Relaxed structures from a DFT study of N on O's site next to interstitial H in ZrO2 (P21/c)

They can include metastable forms and reference structures, such as a clean host or a free molecule. Learned potentials proposed many of the starting structures, and made any amorphous part.

A periodic cell (HNO95Zr48, charge +2), relaxed in r2SCAN:
145
Lattice="-4.2817 -10.4501 -5.2588 4.2817 -10.4501 5.2588 -11.1779 5.2251 5.2588" pbc="T T T"
Zr -3.37 -10.215 -3.714
O -4.955 -9.113 -2.75
O -4.468 -11.808 -2.494
O -4.495 -6.58 -2.519
O -2.622 -14.811 -1.813
O -7.779 -9.586 -1.845
O -2.636 -9.579 -1.812
O -2.688 -4.42 -1.794
Zr -6.051 -10.659 -1.538
Zr -6.085 -5.476 -1.532
Zr -3.805 -13.292 -1.077
Zr -8.979 -8.074 -1.108
Zr -3.829 -8.055 -1.102
O -2.078 -17.42 -0.816
O -7.234 -12.176 -0.835
O -2.088 -12.191 -0.811
O -7.261 -6.964 -0.805
O -2.082 -6.992 -0.815
O -12.443 -6.93 -0.799
O -0.19 -19.576 -0.093
O -5.397 -14.419 -0.113
O -0.226 -14.387 -0.113
O -10.563 -9.178 -0.115
O -5.399 -9.187 -0.126
O -0.248 -9.17 -0.097
O -10.55 -3.955 -0.112
O -5.424 -3.984 -0.113
O -0.289 -3.926 -0.128
O -4.916 -11.721 0.115
O -10.089 -6.503 0.119
O -4.915 -6.496 0.11
O 0.074 -1.255 0.095
O -3.024 -3.388 0.678
O -3.076 -13.943 0.821
O -8.208 -8.739 0.782
O -3.082 -8.694 0.829
O -13.343 -3.493 0.819
O -8.215 -3.508 0.804
Zr -1.34 -18.054 1.111
Zr -6.486 -12.836 1.097
Zr -1.367 -12.835 1.093
Zr -11.652 -7.62 1.11
Zr -6.489 -7.617 1.1
Zr -1.357 -7.605 1.102
Zr -11.618 -2.396 1.119
Zr -6.504 -2.4 1.108
Zr -1.282 -2.461 1.213
Zr -4.274 -15.462 1.534
Zr 0.917 -15.47 1.526
Zr -9.404 -10.216 1.525
Zr -4.264 -10.23 1.515
Zr 0.808 -10.205 1.548
Zr -9.409 -5.013 1.529
Zr -4.232 -4.979 1.495
Zr 0.922 -5.03 1.53
Zr -4.244 0.205 1.512
O -2.486 -0.876 1.72
O -2.543 -16.557 1.816
O -7.691 -11.34 1.83
O -2.544 -11.31 1.804
O -12.854 -6.116 1.826
O -2.505 -6.051 1.781
O -7.684 -0.887 1.83
O -7.711 -6.157 1.865
O -5.843 -14.327 2.516
O -0.708 -14.34 2.505
O -10.987 -9.111 2.516
O -5.831 -9.091 2.512
O -0.671 -9.104 2.518
O -10.979 -3.897 2.528
O -5.815 -3.879 2.501
O -0.656 -3.89 2.538
O -5.834 1.334 2.514
O -10.496 -11.796 2.74
O -5.353 -11.787 2.743
O -0.271 -11.794 2.738
O -5.33 -6.541 2.723
O -5.349 -1.341 2.733
O -5.362 -17.024 2.752
O -10.515 -6.573 2.757
O -0.206 -6.571 2.755
O -10.496 -1.361 2.756
O -8.661 -14.786 3.429
O -3.514 -14.803 3.44
O -3.514 -9.574 3.444
O -8.621 -9.507 3.419
O -8.626 -4.311 3.409
O -3.463 -4.3 3.377
O -8.658 0.886 3.449
N 2.283 -12.292 3.477
O 1.662 -9.612 3.47
Zr -6.93 -15.894 3.739
Zr -12.068 -10.666 3.737
Zr -6.916 -10.66 3.716
Zr -1.813 -10.668 3.744
Zr -1.772 -5.45 3.741
Zr -12.082 -5.445 3.736
Zr -6.916 -5.427 3.722
Zr -12.096 -0.253 3.74
Zr -6.922 -0.221 3.737
Zr 0.315 -13.321 4.077
Zr -4.67 -8.04 4.131
Zr -4.677 -2.821 4.139
Zr -9.845 2.393 4.146
Zr -4.697 -13.289 4.152
Zr -9.788 -13.234 4.165
Zr -9.845 -8.05 4.178
Zr 0.471 -8.048 4.178
Zr -9.837 -2.853 4.162
O -2.963 -12.195 4.449
O -2.955 -6.957 4.431
O -8.102 -12.152 4.466
O -8.132 -1.731 4.472
O -8.186 -6.82 4.606
O -6.269 -9.159 5.141
O -1.111 -9.195 5.146
O -6.247 -3.954 5.132
O -5.767 -6.498 5.343
O -10.932 -11.703 5.373
O -5.775 -11.706 5.376
O -0.619 -11.745 5.35
O -10.951 -6.473 5.396
O -0.633 -6.51 5.381
O -10.937 -1.267 5.383
O -5.785 -1.265 5.366
O -3.916 -3.496 6.041
O -9.039 -8.768 6.054
O -3.943 -8.715 6.066
O 1.219 -8.71 6.073
O -9.036 -3.621 6.076
O -9.127 1.746 6.066
Zr -7.283 -7.684 6.301
Zr -7.35 -2.389 6.343
Zr -2.205 -7.635 6.369
Zr -5.109 -10.244 6.792
Zr -5.086 -5.007 6.761
O -8.544 -11.346 7.089
O -3.393 -6.11 7.072
O -8.555 -0.903 7.078
O -8.788 -6.44 7.406
O -6.707 -9.119 7.78
O -6.699 -3.885 7.756
O -6.245 -6.544 7.952
H -8.334 -7.914 8.647
Zr -7.68 -5.27 9.005

A periodic cell (HNO95Zr48), relaxed in r2SCAN:
145
Lattice="-4.2817 -10.4501 -5.2588 4.2817 -10.4501 5.2588 -11.1779 5.2251 5.2588" pbc="T T T"
Zr -3.376 -10.232 -3.731
O -4.959 -9.109 -2.746
O -4.479 -11.797 -2.511
O -4.483 -6.578 -2.517
O -2.632 -14.805 -1.808
O -7.791 -9.59 -1.816
O -2.635 -9.589 -1.802
O -2.669 -4.404 -1.786
Zr -6.051 -10.668 -1.536
Zr -6.066 -5.46 -1.526
Zr -3.819 -13.284 -1.104
Zr -8.975 -8.062 -1.104
Zr -3.82 -8.063 -1.103
O -2.08 -17.421 -0.824
O -7.231 -12.199 -0.84
O -2.083 -12.197 -0.82
O -12.381 -6.971 -0.823
O -7.24 -6.982 -0.823
O -2.077 -6.992 -0.823
O -0.234 -19.614 -0.114
O -5.396 -14.409 -0.117
O -0.239 -14.406 -0.11
O -10.55 -9.183 -0.115
O -5.4 -9.19 -0.119
O -0.237 -9.189 -0.11
O -10.548 -3.957 -0.115
O -5.441 -3.984 -0.094
O -0.235 -3.972 -0.111
O -4.915 -11.719 0.113
O -10.062 -6.493 0.117
O -4.912 -6.505 0.113
O -3.074 -13.932 0.822
O -8.226 -8.706 0.822
O -3.075 -8.708 0.825
O -13.37 -3.478 0.823
O -8.237 -3.469 0.833
O -3.11 -3.474 0.849
Zr -1.335 -18.066 1.102
Zr -6.488 -12.842 1.099
Zr -1.34 -12.843 1.098
Zr -11.639 -7.617 1.106
Zr -6.492 -7.62 1.104
Zr -1.336 -7.627 1.108
Zr -11.637 -2.394 1.105
Zr -6.5 -2.395 1.11
Zr -1.35 -2.404 1.107
Zr -4.257 -15.456 1.526
Zr 0.903 -15.456 1.534
Zr -9.406 -10.231 1.529
Zr -4.258 -10.233 1.524
Zr 0.913 -10.236 1.527
Zr -9.407 -5.008 1.53
Zr -4.26 -5.014 1.533
Zr 0.902 -5.008 1.527
Zr -4.257 0.222 1.52
O -2.525 -16.545 1.807
O -7.67 -11.316 1.805
O -2.529 -11.319 1.805
O -12.816 -6.09 1.811
O -7.667 -6.085 1.801
O -2.517 -6.096 1.805
O -7.677 -0.86 1.806
O -2.509 -0.852 1.761
O -5.832 -14.327 2.512
O -0.695 -14.339 2.518
O -10.98 -9.101 2.518
O -5.833 -9.106 2.514
O -0.674 -9.108 2.519
O -10.982 -3.879 2.518
O -5.835 -3.878 2.525
O -0.676 -3.892 2.516
O -5.834 1.346 2.514
O -5.349 -17.022 2.745
O -10.498 -11.785 2.746
O -5.348 -11.796 2.745
O -0.214 -11.801 2.732
O -10.496 -6.57 2.748
O -5.351 -6.575 2.744
O -0.192 -6.575 2.745
O -10.501 -1.343 2.748
O -5.35 -1.343 2.738
O -8.656 -14.805 3.451
O -3.516 -14.815 3.456
O -8.661 -9.588 3.459
O -3.511 -9.587 3.452
O 1.649 -9.594 3.463
O -8.663 -4.365 3.461
O -3.515 -4.373 3.463
O -8.664 0.872 3.451
Zr -6.923 -15.892 3.732
Zr -12.076 -10.666 3.734
Zr -6.921 -10.666 3.732
Zr -1.777 -10.668 3.724
Zr -12.076 -5.445 3.735
Zr -6.924 -5.441 3.733
Zr -1.772 -5.448 3.731
Zr -12.084 -0.238 3.739
Zr -6.927 -0.216 3.729
H 2.733 -13.046 3.769
Zr -9.829 -13.269 4.157
Zr -4.689 -13.281 4.156
Zr 0.388 -13.301 4.158
Zr -9.84 -8.057 4.16
Zr -4.688 -8.057 4.155
Zr 0.466 -8.059 4.157
Zr -9.842 -2.833 4.161
Zr -4.689 -2.833 4.152
Zr -9.836 2.403 4.165
N 2.269 -12.315 4.313
O -8.099 -12.193 4.438
O -2.951 -12.202 4.437
O -8.095 -6.986 4.419
O -2.95 -6.98 4.433
O -8.106 -1.744 4.432
O -6.266 -9.179 5.147
O -1.114 -9.189 5.145
O -6.266 -3.954 5.144
O -10.934 -11.713 5.376
O -5.781 -11.713 5.376
O -0.627 -11.728 5.365
O -10.933 -6.494 5.374
O -5.773 -6.487 5.366
O -0.632 -6.494 5.373
O -10.94 -1.275 5.376
O -5.781 -1.265 5.37
O -10.906 3.971 5.385
O -9.099 -8.686 6.102
O -3.946 -8.701 6.083
O 1.206 -8.698 6.082
O -9.104 -3.458 6.091
O -3.94 -3.472 6.076
O -9.092 1.747 6.083
Zr -7.353 -7.602 6.349
Zr -2.209 -7.618 6.361
Zr -7.359 -2.385 6.358
Zr -5.132 -10.223 6.792
Zr -5.117 -5 6.78
O -8.495 -6.03 7.007
O -8.539 -11.316 7.064
O -3.384 -6.086 7.061
O -8.537 -0.859 7.065
O -6.72 -9.09 7.784
O -6.681 -3.857 7.766
O -6.203 -6.56 7.999
Zr -7.761 -5.399 8.982

A periodic cell (HNO95Zr48, charge -2), relaxed in r2SCAN:
145
Lattice="-4.2817 -10.4501 -5.2588 4.2817 -10.4501 5.2588 -11.1779 5.2251 5.2588" pbc="T T T"
Zr -3.38 -10.239 -3.734
O -4.966 -9.102 -2.758
O -4.497 -11.79 -2.503
O -4.473 -6.565 -2.517
O -7.76 -9.559 -1.898
O -2.688 -14.838 -1.776
O -2.65 -9.565 -1.814
O -2.631 -4.353 -1.816
Zr -6.08 -10.652 -1.528
Zr -6.045 -5.443 -1.535
Zr -3.83 -13.282 -1.096
Zr -8.989 -8.017 -1.082
Zr -3.813 -8.049 -1.113
O -2.096 -17.445 -0.816
O -7.251 -12.174 -0.796
O -2.108 -12.188 -0.806
O -12.435 -6.951 -0.801
O -7.21 -6.959 -0.842
O -2.079 -6.959 -0.82
O -0.241 -19.638 -0.127
O -5.403 -14.408 -0.113
O -0.254 -14.405 -0.094
O -10.53 -9.18 -0.076
O -5.335 -9.185 -0.133
O -0.239 -9.168 -0.113
O -5.395 -3.962 -0.115
O -0.26 -3.957 -0.119
O -10.554 -3.916 -0.112
O -4.926 -11.718 0.134
N -10.042 -6.498 0.093
O -4.899 -6.493 0.116
O -7.994 -8.916 0.62
O -3.074 -13.922 0.826
O -3.05 -8.706 0.823
O -13.389 -3.474 0.839
O -8.21 -3.495 0.808
O -3.071 -3.49 0.811
Zr -1.337 -18.071 1.096
Zr -6.501 -12.826 1.126
Zr -1.322 -12.848 1.094
Zr -11.573 -7.6 1.112
Zr -6.484 -7.629 1.074
Zr -1.328 -7.61 1.101
Zr -11.638 -2.405 1.115
Zr -6.5 -2.393 1.107
Zr -1.34 -2.395 1.103
Zr -4.256 -15.452 1.518
Zr 0.912 -15.437 1.507
Zr -4.246 -10.228 1.525
Zr 0.905 -10.228 1.513
Zr -9.432 -5.043 1.493
Zr -4.259 -5.003 1.533
Zr 0.914 -4.996 1.53
Zr -4.254 0.229 1.529
Zr -9.373 -10.094 1.617
O -2.513 -16.539 1.793
O -2.517 -11.319 1.813
O -12.864 -6.106 1.824
O -7.65 -6.11 1.797
O -2.527 -6.091 1.81
O -7.67 -0.877 1.827
O -2.534 -0.892 1.804
O -7.676 -11.335 1.862
H -9.309 -8.161 2.149
O -5.823 -14.332 2.519
O -0.672 -14.326 2.518
O -5.831 -9.11 2.519
O -0.675 -9.11 2.509
O -10.991 -3.867 2.522
O -5.83 -3.875 2.517
O -0.692 -3.876 2.51
O -5.844 1.351 2.529
O -11.187 -9.179 2.57
O -5.326 -17.019 2.688
O -0.195 -11.797 2.746
O -0.214 -6.579 2.74
O -10.517 -11.814 2.758
O -5.328 -11.8 2.757
O -5.328 -6.568 2.75
O -10.586 -6.487 2.785
O -10.492 -1.34 2.753
O -5.348 -1.341 2.757
O -3.491 -14.798 3.434
O -3.496 -9.571 3.445
O 1.646 -9.59 3.439
O -3.503 -4.337 3.449
O -8.669 -14.826 3.465
O -8.648 -4.363 3.463
O -8.644 0.874 3.452
O -8.727 -9.759 3.61
Zr -1.77 -10.674 3.73
Zr -12.106 -5.435 3.748
Zr -6.926 -5.448 3.725
Zr -1.773 -5.441 3.728
Zr -12.071 -0.216 3.73
Zr -6.885 -15.927 3.772
Zr -12.082 -10.671 3.75
Zr -6.919 -10.703 3.761
Zr -6.903 -0.214 3.764
Zr -9.838 -8.062 4.056
Zr 0.465 -8.062 4.147
Zr -9.831 -13.292 4.15
Zr -4.685 -13.295 4.16
Zr 0.463 -13.285 4.155
Zr -4.695 -8.058 4.155
Zr -9.825 -2.843 4.154
Zr -4.698 -2.82 4.178
Zr -9.832 2.389 4.174
O -8.072 -12.258 4.445
O -2.959 -12.183 4.446
O 2.189 -12.192 4.431
O -8.09 -6.997 4.403
O -2.964 -6.957 4.443
O -8.106 -1.731 4.448
O -6.262 -9.184 5.146
O -1.118 -9.184 5.142
O -6.259 -3.957 5.146
O -10.939 -11.72 5.381
O -5.771 -11.712 5.388
O -0.636 -11.727 5.373
O -10.949 -6.485 5.377
O -5.786 -6.496 5.377
O -0.63 -6.492 5.354
O -10.934 -1.261 5.374
O -5.784 -1.245 5.394
O -10.956 3.954 5.377
O -9.099 -8.688 6.079
O -3.933 -8.719 6.07
O 1.215 -8.72 6.053
O -9.086 -3.487 6.074
O -3.935 -3.494 6.088
O -9.1 1.723 6.07
Zr -7.373 -7.628 6.351
Zr -2.204 -7.613 6.359
Zr -7.34 -2.37 6.374
Zr -5.114 -10.228 6.797
Zr -5.116 -5.017 6.804
O -8.534 -11.308 7.058
O -8.542 -6.091 7.052
O -3.4 -6.126 7.086
O -8.581 -0.91 7.091
O -6.695 -9.11 7.77
O -6.702 -3.891 7.768
O -6.233 -6.578 8.005
Zr -7.794 -5.448 8.984
